Relaxed structures: Fm-3m Mg2Sn(110) on I-42d CuInSe2(110)

3 cells of Mg2Sn(110) on 2 of CuInSe2(110), with [1-1-2] along [1-10]; the film is strained by −0.5% and −0.8% in the plane and +0.4% along its normal. The learned potential PET-MAD placed the film on the substrate, for up to three pairs of terminations. DFT then relaxed up to 6 Å on each side of the interface, with the rest of the substrate held and the rest of the film rigid, and the same atoms of each slab alone.

The interface (22 Cu, 22 In, 60 Mg, 44 Se and 30 Sn atoms), relaxed in r2SCAN+rVV10:
178
Lattice="4.7131 6.689 0 -9.4933 6.689 0 0 0 57.6" pbc="T T F"
Se -6.941 7.616 6.599
Se 0.162 7.616 6.599
Se -2.388 4.078 6.766
Se -4.778 10.767 6.766
In -9.012 6.515 7.47
In -1.908 6.515 7.47
Cu -6.826 9.763 7.487
Cu 0.277 9.763 7.487
Cu -6.184 6.815 8.708
Cu 0.919 6.815 8.708
Se -5.91 4.343 8.811
Se 1.193 4.343 8.811
In -1.187 3.265 8.912
In -3.577 9.954 8.912
Se -3.761 7.378 9.043
Se 3.342 7.378 9.043
Se -7.209 7.451 10.811
Se -0.106 7.451 10.811
In -4.744 3.377 10.935
In 2.359 3.377 10.935
Cu -2.399 6.683 10.918
Cu 4.705 6.683 10.918
Se -2.302 4.273 11.069
Se -4.692 10.962 11.069
Se -1.115 0.937 12.859
Se -3.506 7.626 12.859
Cu -1.195 3.345 12.983
In -5.942 6.689 12.983
In 1.161 6.689 12.983
Cu -3.585 10.034 12.983
Se 1.099 4.08 13.107
Se -1.291 10.769 13.107
Se -2.453 4.08 14.905
Se -4.843 10.769 14.905
In 0 0 15.029
Cu -4.747 3.344 15.029
Cu 2.357 3.344 15.029
In -2.39 6.689 15.029
Se -7.057 7.626 15.152
Se 0.046 7.626 15.152
Se -5.862 4.282 16.951
Se 1.241 4.282 16.951
In -1.195 3.345 17.074
Cu -5.942 6.689 17.074
Cu 1.161 6.689 17.074
In -3.585 10.034 17.074
Se -3.648 7.424 17.198
Se 3.455 7.424 17.198
Se -7.199 7.424 18.996
Se -0.096 7.424 18.996
Cu 0 0 19.12
In -4.747 3.344 19.12
In 2.357 3.344 19.12
Cu -2.39 6.689 19.12
Se -2.31 4.282 19.244
Se -4.701 10.971 19.244
Se -1.115 0.937 21.042
Se -3.506 7.626 21.042
Cu -1.195 3.345 21.166
In -5.942 6.689 21.166
In 1.161 6.689 21.166
Cu -3.585 10.034 21.166
Se 1.099 4.08 21.289
Se -1.291 10.769 21.289
Se -4.963 10.844 22.934
Se -2.44 4.027 23.052
Cu 0.011 9.94 23.137
In -2.341 6.617 23.159
In -0.028 0.05 23.255
Cu 2.283 3.351 23.295
Se -7.077 7.638 23.365
Se 0.084 7.566 23.383
In -3.453 9.985 24.841
Se -5.791 4.247 25.011
In -1.173 3.433 25.245
Se -3.686 7.429 25.231
Cu -6.001 6.632 25.284
Cu 1.205 6.617 25.338
Se 1.275 4.227 25.364
Se 3.471 7.502 25.469
Se -4.735 10.844 26.855
Se -2.706 4.501 27.161
Cu -4.673 13.191 27.215
Cu -2.818 6.918 27.398
Se -7.015 7.297 27.443
Se 0.121 7.482 27.432
In -0.655 10.117 27.55
In 1.347 4.685 28.11
Mg -5.843 9.342 28.685
Mg -5.202 6.072 28.97
Mg -3.145 11.012 29.013
Mg 0.6 1.567 29.054
Sn -1.348 3.647 29.292
Mg 1.898 7.792 29.35
Sn 3.828 5.762 29.532
Mg -1.208 6.578 29.548
Sn -3.456 8.197 29.543
Sn 1.754 2.613 31.607
Mg -3.627 3.423 31.675
Sn -6.066 4.972 31.662
Mg -8.474 6.503 31.814
Sn 0.321 7.309 31.836
Mg -5.223 7.742 31.752
Mg -0.435 4.492 31.92
Mg 2.502 5.452 31.922
Mg -2.071 8.892 31.855
Mg 0.251 2.175 34.17
Sn -2.126 3.844 34.169
Mg -4.506 5.514 34.17
Sn 4.18 6.074 34.169
Mg -1.343 6.634 34.17
Mg 1.801 7.744 34.17
Sn -3.72 8.304 34.169
Mg -6.099 9.973 34.17
Mg -2.936 11.093 34.17
Sn 1.823 2.729 36.562
Mg -3.699 3.289 36.563
Mg -0.556 4.399 36.562
Sn -6.077 4.959 36.562
Mg 2.607 5.519 36.563
Mg -8.456 6.629 36.562
Sn 0.23 7.189 36.562
Mg -5.293 7.749 36.563
Mg -2.149 8.858 36.562
Mg 0.251 2.175 38.955
Sn -2.126 3.844 38.955
Mg -4.506 5.514 38.955
Sn 4.18 6.074 38.955
Mg -1.343 6.634 38.955
Mg 1.801 7.744 38.955
Sn -3.72 8.304 38.955
Mg -6.099 9.973 38.955
Mg -2.936 11.093 38.955
Sn 1.823 2.729 41.347
Mg -3.699 3.289 41.348
Mg -0.556 4.399 41.347
Sn -6.077 4.959 41.347
Mg 2.607 5.519 41.348
Mg -8.456 6.629 41.347
Sn 0.23 7.189 41.347
Mg -5.293 7.749 41.348
Mg -2.149 8.858 41.347
Mg 0.251 2.175 43.74
Sn -2.126 3.844 43.74
Mg -4.506 5.514 43.74
Sn 4.18 6.074 43.74
Mg -1.343 6.634 43.74
Mg 1.801 7.744 43.74
Sn -3.72 8.304 43.74
Mg -6.099 9.973 43.74
Mg -2.936 11.093 43.74
Sn 1.823 2.729 46.132
Mg -3.699 3.289 46.133
Mg -0.556 4.399 46.132
Sn -6.077 4.959 46.132
Mg 2.607 5.519 46.133
Mg -8.456 6.629 46.132
Sn 0.23 7.189 46.132
Mg -5.293 7.749 46.133
Mg -2.149 8.858 46.132
Sn -2.128 3.842 48.531
Sn 4.179 6.071 48.531
Sn -3.721 8.301 48.531
Mg 0.296 2.187 48.565
Mg -4.549 5.495 48.567
Mg -1.298 6.646 48.565
Mg 1.757 7.725 48.567
Mg -6.143 9.955 48.567
Mg -2.891 11.105 48.565
Mg -3.824 3.241 50.759
Mg -0.425 4.436 50.756
Mg 2.483 5.471 50.759
Mg -8.325 6.666 50.756
Mg -5.417 7.701 50.759
Mg -2.019 8.896 50.756
Sn 1.823 2.723 51.041
Sn -6.077 4.953 51.041
Sn 0.23 7.182 51.041

The strained slab of Fm-3m Mg2Sn(110) alone (60 Mg and 30 Sn atoms), relaxed in r2SCAN+rVV10:
90
Lattice="4.7131 6.689 0 -9.4933 6.689 0 0 0 35.84" pbc="T T F"
Sn -2.063 3.864 7.021
Sn 4.243 6.094 7.021
Sn -3.657 8.324 7.021
Mg 0.176 2.149 7.295
Mg -4.303 5.58 7.296
Mg -1.417 6.608 7.295
Mg 2.004 7.81 7.296
Mg -5.896 10.04 7.296
Mg -3.01 11.067 7.295
Sn 1.886 2.751 9.514
Mg -3.591 3.33 9.512
Mg -0.536 4.402 9.512
Sn -6.014 4.981 9.514
Mg 2.716 5.559 9.512
Mg -8.436 6.631 9.512
Sn 0.293 7.21 9.514
Mg -5.184 7.789 9.512
Mg -2.13 8.861 9.512
Mg 0.313 2.199 11.939
Sn -2.064 3.868 11.938
Mg -4.443 5.538 11.938
Sn 4.243 6.098 11.938
Mg -1.28 6.658 11.939
Mg 1.863 7.768 11.938
Sn -3.657 8.328 11.938
Mg -6.037 9.998 11.938
Mg -2.874 11.117 11.939
Sn 1.886 2.753 14.331
Mg -3.637 3.313 14.332
Mg -0.493 4.423 14.331
Sn -6.014 4.983 14.331
Mg 2.67 5.543 14.332
Mg -8.393 6.653 14.331
Sn 0.293 7.213 14.331
Mg -5.23 7.773 14.332
Mg -2.087 8.883 14.331
Mg 0.313 2.199 16.724
Sn -2.064 3.868 16.724
Mg -4.443 5.538 16.724
Sn 4.243 6.098 16.724
Mg -1.28 6.658 16.724
Mg 1.863 7.768 16.724
Sn -3.657 8.328 16.724
Mg -6.037 9.998 16.724
Mg -2.874 11.117 16.724
Sn 1.886 2.753 19.116
Mg -3.637 3.313 19.117
Mg -0.493 4.423 19.116
Sn -6.014 4.983 19.116
Mg 2.67 5.543 19.117
Mg -8.393 6.653 19.116
Sn 0.293 7.213 19.116
Mg -5.23 7.773 19.117
Mg -2.087 8.883 19.116
Mg 0.313 2.199 21.509
Sn -2.064 3.868 21.509
Mg -4.443 5.538 21.509
Sn 4.243 6.098 21.509
Mg -1.28 6.658 21.509
Mg 1.863 7.768 21.509
Sn -3.657 8.328 21.509
Mg -6.037 9.998 21.509
Mg -2.874 11.117 21.509
Sn 1.886 2.753 23.901
Mg -3.637 3.313 23.902
Mg -0.493 4.423 23.901
Sn -6.014 4.983 23.901
Mg 2.67 5.543 23.902
Mg -8.393 6.653 23.901
Sn 0.293 7.213 23.901
Mg -5.23 7.773 23.902
Mg -2.087 8.883 23.901
Mg 0.358 2.211 26.334
Sn -2.065 3.866 26.3
Mg -4.487 5.519 26.336
Sn 4.241 6.096 26.3
Mg -1.235 6.67 26.334
Mg 1.82 7.749 26.336
Sn -3.658 8.325 26.3
Mg -6.08 9.979 26.336
Mg -2.828 11.13 26.334
Mg -3.761 3.266 28.528
Mg -0.363 4.46 28.525
Mg 2.545 5.495 28.528
Mg -8.263 6.69 28.525
Mg -5.355 7.725 28.528
Mg -1.956 8.92 28.525
Sn 1.886 2.747 28.81
Sn -6.014 4.977 28.81
Sn 0.292 7.206 28.81
